Relaxed surfaces of B4N4K2In3Sn2 (P-6m2)

Miller indices refer to the conventional cell with roughly a = 5.0 Å, c = 14.7 Å. A slab's termination, or an adsorbate's site, needn't be the most stable one. Unless it was free, the lattice is the bulk crystal's, which may come from another functional.

A (0001) slab (4 B, 3 In, 2 K, 4 N and 2 Sn atoms), relaxed in r2SCAN with the first 4 atoms held:
15
Lattice="4.9942 0 0 -2.4971 4.3251 0 0 0 27.4197" pbc="T T F"
In 0 0 12.008
In 0 2.883 13.634
Sn 2.497 1.442 14.423
K 0 0 16.236
K 0 0 7.757
Sn 2.497 1.442 9.611
In 0 2.883 10.39
N 1.248 0.721 19.612
N 3.746 0.721 19.612
B 0 1.443 19.622
B 2.497 1.442 19.598
N 0 2.883 19.631
N 2.497 2.884 19.612
B -1.248 3.604 19.622
B 1.248 3.604 19.622

A (11-22) slab (20 B, 15 In, 10 K, 20 N and 10 Sn atoms), relaxed in r2SCAN with the first 30 atoms held:
75
Lattice="8.6503 0 0 0 16.0595 0 0 0 28.7414" pbc="T T F"
In 2.883 4.154 12.021
In 0 5.7 12.527
B 1.442 13.73 12.527
N 2.885 13.73 12.527
B 5.769 13.73 12.527
N 7.209 13.73 12.527
In 2.883 7.246 13.032
Sn 5.767 7.995 13.278
K 4.325 0.905 13.585
N 0.72 13.341 13.715
B 3.603 13.341 13.715
N 5.045 13.342 13.712
B 7.928 13.342 13.711
K 0 9.718 13.841
Sn 1.442 2.628 14.149
In 7.209 3.378 14.394
In 4.325 4.923 14.9
B 1.444 12.953 14.9
N 2.883 12.953 14.9
B 5.767 12.953 14.9
N 7.21 12.953 14.9
In 7.209 6.469 15.406
Sn 1.442 7.219 15.651
K 0 0.128 15.958
N 0.72 12.565 16.085
B 3.603 12.566 16.085
N 5.045 12.564 16.088
B 7.928 12.564 16.088
K 4.325 8.942 16.215
Sn 5.767 1.852 16.522
N 7.249 0.02 8.032
N 2.925 0.434 8.348
B 6.009 15.916 8.368
B 1.602 0.308 8.473
K 3.547 3.183 8.538
B 7.937 15.465 9.122
N 5.033 15.425 9.198
B 3.587 15.614 9.235
N 0.73 15.551 9.252
In 7.967 4.872 9.477
Sn 2.518 6.404 9.9
K 4.879 9.654 10.021
N 7.222 14.788 10.244
B 1.452 14.84 10.295
B 5.779 14.787 10.281
N 2.89 14.859 10.29
In 7.773 7.817 10.69
In 5.334 6.18 10.917
Sn 1.697 9.033 10.912
K 0.092 1.787 11.087
N 0.723 14.216 11.376
B 3.599 14.243 11.377
N 5.047 14.217 11.38
B 7.933 14.228 11.369
Sn 5.805 3.398 11.613
In 0.549 4.437 16.62
In 2.902 2.26 16.759
B 1.399 12.021 17.281
N 2.856 12.119 17.252
N 7.206 12.146 17.266
B 5.766 12.167 17.331
In 3.129 5.832 17.644
Sn 6.025 6.655 18.087
B 3.823 11.864 18.191
B 8.054 11.571 18.261
N 0.73 11.414 18.36
N 5.07 11.79 18.531
In 8.103 2.48 18.665
In 5.488 3.822 18.68
K 0.379 8.644 18.82
Sn 1.778 0.861 19.055
K 5.158 0.318 19.625
Sn 2.644 3.64 19.72
In 8.267 5.202 19.83
K 4.679 6.107 21.192

A (11-23) slab (20 B, 15 In, 10 K, 20 N and 10 Sn atoms), relaxed in r2SCAN with the first 37 atoms held:
75
Lattice="8.6503 0 0 4.3251 17.0025 0 0 0 29.7521" pbc="T T F"
Sn 5.767 2.483 12.32
B 5.767 13.702 12.263
N 7.21 13.702 12.263
B 10.094 13.702 12.263
N 11.534 13.702 12.263
In 2.883 3.191 12.668
K 4.325 9.546 13.005
In 8.65 4.65 13.384
B 3.603 13.153 13.382
N 5.045 13.151 13.385
B 7.928 13.151 13.386
N 9.37 13.152 13.383
K 8.65 16.757 13.763
In 2.883 6.11 14.101
Sn 5.767 6.818 14.448
B 5.769 12.602 14.505
N 7.209 12.602 14.505
B 10.092 12.602 14.505
N 11.535 12.602 14.505
Sn 1.442 1.382 14.562
In 7.209 2.09 14.909
K 8.65 8.446 15.247
In 4.325 3.55 15.626
B 3.603 12.051 15.628
N 5.045 12.052 15.625
B 7.928 12.052 15.624
N 9.37 12.051 15.627
K 4.325 15.657 16.005
In 7.209 5.01 16.342
Sn 10.092 5.718 16.69
B 5.767 11.501 16.747
N 7.21 11.501 16.747
B 10.094 11.501 16.747
N 11.534 11.501 16.747
Sn 5.767 0.282 16.804
In 2.883 0.99 17.151
K 4.325 7.346 17.489
N 11.577 16.707 8.178
N 2.931 0.038 8.517
B 10.337 16.478 8.475
B 5.944 16.848 8.602
K 3.981 2.675 9.093
N 9.36 15.874 9.224
B 12.26 15.925 9.16
N 5.056 15.982 9.291
B 7.915 16.045 9.283
B 5.779 15.13 10.226
N 7.216 15.149 10.218
B 10.105 15.08 10.203
N 11.548 15.088 10.164
In 7.62 4.42 10.265
Sn 2.354 5.486 10.732
N 5.049 14.344 11.192
B 7.927 14.38 11.203
N 9.373 14.361 11.207
B 12.257 14.366 11.193
K 8.79 1.252 11.28
In 5.13 5.377 11.833
In 7.525 7.052 12
Sn 10.223 7.958 12.045
In 9.092 2.833 17.216
B 3.838 11.034 17.613
B 8.062 10.778 17.68
N 9.412 10.793 17.774
N 5.09 10.852 17.86
In 3.165 4.061 18.394
Sn 6.107 4.937 19.12
Sn 6.211 15.964 19.072
In 5.757 2.044 19.199
K 8.506 7.911 19.152
In 8.37 0.774 19.495
K 9.605 15.469 19.733
Sn 2.82 1.545 20.204
In 8.888 3.733 20.216
K 4.002 4.3 21.811

A (11-23) slab (20 B, 15 In, 10 K, 20 N and 10 Sn atoms), relaxed in r2SCAN with the first 28 atoms held:
75
Lattice="8.6503 0 0 4.3251 17.0025 0 0 0 26.4306" pbc="T T F"
In 8.65 4.65 11.547
B 3.603 13.153 11.545
N 5.045 13.151 11.548
B 7.928 13.151 11.549
N 9.37 13.152 11.546
K 8.65 16.757 11.926
In 2.883 6.11 12.263
Sn 5.767 6.818 12.611
Sn 1.442 1.382 12.725
B 5.769 12.602 12.668
N 7.209 12.602 12.668
B 10.092 12.602 12.668
N 11.535 12.602 12.668
In 7.209 2.09 13.072
K 8.65 8.446 13.41
In 4.325 3.55 13.788
B 3.603 12.051 13.79
N 5.045 12.052 13.787
B 7.928 12.052 13.787
N 9.37 12.051 13.79
K 4.325 15.657 14.167
In 7.209 5.01 14.505
Sn 10.092 5.718 14.852
B 5.767 11.501 14.909
N 7.21 11.501 14.909
B 10.094 11.501 14.909
N 11.534 11.501 14.909
Sn 5.767 0.282 14.966
K 8.975 7.481 6.786
Sn 6.066 9.367 8.072
In 4.172 7.289 8.161
N 7.255 15.104 8.247
N 11.602 15.38 8.445
B 6.02 14.845 8.539
In 7.715 4.454 8.646
B 10.346 15.189 8.73
Sn 2.351 5.077 8.818
K 0.323 1.061 9.238
B 7.923 14.487 9.35
N 5.041 14.357 9.364
B 12.249 14.517 9.385
N 9.372 14.57 9.486
In 7.208 7.508 9.953
In 5.223 5.19 10.17
Sn 10.183 7.629 10.167
Sn 5.932 2.34 10.359
N 7.223 13.777 10.448
B 5.783 13.735 10.465
B 10.104 13.807 10.506
N 11.543 13.793 10.462
In 3.11 3.083 11.039
K 4.247 9.658 11.116
In 2.937 1.093 15.128
K 4.415 7.464 15.693
B 3.6 10.839 16.006
N 5.044 10.889 15.986
N 9.386 10.89 16.011
B 7.945 10.964 16.02
In 7.694 2.521 16.097
In 3.023 3.95 16.544
N 2.907 10.094 17.023
B 10.124 10.144 17.095
B 5.719 10.219 17.108
N 7.18 10.425 17.131
Sn 5.912 4.694 17.281
Sn 1.406 1.59 17.595
In 11.693 16.731 17.607
K 8.041 15.756 17.821
In 5.133 1.903 17.86
B 8.135 9.829 17.901
B 3.703 9.196 17.956
N 5.098 9.37 18.013
N 9.363 9.508 18.158
K 9.923 6.831 18.25
K 5.182 7.32 19.637

A (11-22) slab (20 B, 15 In, 10 K, 20 N and 10 Sn atoms), relaxed in r2SCAN with the first 28 atoms held:
75
Lattice="8.6503 0 0 0 16.0595 0 0 0 27.1813" pbc="T T F"
K 0 1.682 11.717
N 0.72 14.119 11.844
B 3.603 14.119 11.844
N 5.045 14.118 11.847
B 7.928 14.117 11.848
K 4.325 10.495 11.974
Sn 5.767 3.405 12.281
In 2.883 4.154 12.527
In 0 5.7 13.032
B 1.442 13.73 13.032
N 2.885 13.73 13.032
B 5.769 13.73 13.032
N 7.209 13.73 13.032
In 2.883 7.246 13.538
Sn 5.767 7.995 13.783
K 4.325 0.905 14.091
N 0.72 13.341 14.22
B 3.603 13.341 14.221
N 5.045 13.342 14.218
B 7.928 13.342 14.217
K 0 9.718 14.347
Sn 1.442 2.628 14.655
In 7.209 3.378 14.9
In 4.325 4.923 15.406
B 1.444 12.953 15.406
N 2.883 12.953 15.406
B 5.767 12.953 15.406
N 7.21 12.953 15.406
K 0.05 6.564 7.039
In 3.266 5.305 7.747
N 7.246 0.007 8.564
In 2.985 8.209 8.746
K 4.926 2.441 8.795
B 6.036 15.676 8.815
Sn 5.84 6.885 8.886
N 2.984 0.444 8.978
Sn 1.357 3.18 9.066
B 1.646 0.69 9.234
N 5.03 15.149 9.576
B 3.579 15.471 9.691
B 7.984 15.494 9.668
N 0.753 15.714 9.876
In 7.521 4.664 10.124
In 1.763 6.007 10.451
B 5.789 14.616 10.71
N 7.236 14.685 10.711
N 2.889 14.714 10.753
B 1.449 14.822 10.787
In 7.462 8.061 11.12
Sn 1.54 8.951 11.347
In 5.055 6.136 11.587
In 7.464 6.441 15.636
Sn 1.718 7.504 16.224
N 0.722 12.426 16.538
B 7.929 12.375 16.531
B 3.618 12.489 16.548
In 1.134 4.725 16.558
N 5.06 12.455 16.562
Sn 6.003 1.958 17.213
In 3.187 2.63 17.234
K 0.373 0.539 17.566
B 5.786 11.731 17.647
N 7.221 11.665 17.568
B 1.404 11.773 17.674
N 2.861 11.971 17.684
K 5.683 8.449 17.963
Sn 7.188 4.553 18.113
In 3.327 5.889 18.325
B 8.062 10.829 18.444
B 3.824 11.389 18.456
N 0.762 10.979 18.623
N 5.054 11.064 18.708
Sn 1.293 3.79 19.341
K 0.911 8.432 19.54
K 4.771 3.338 20.358
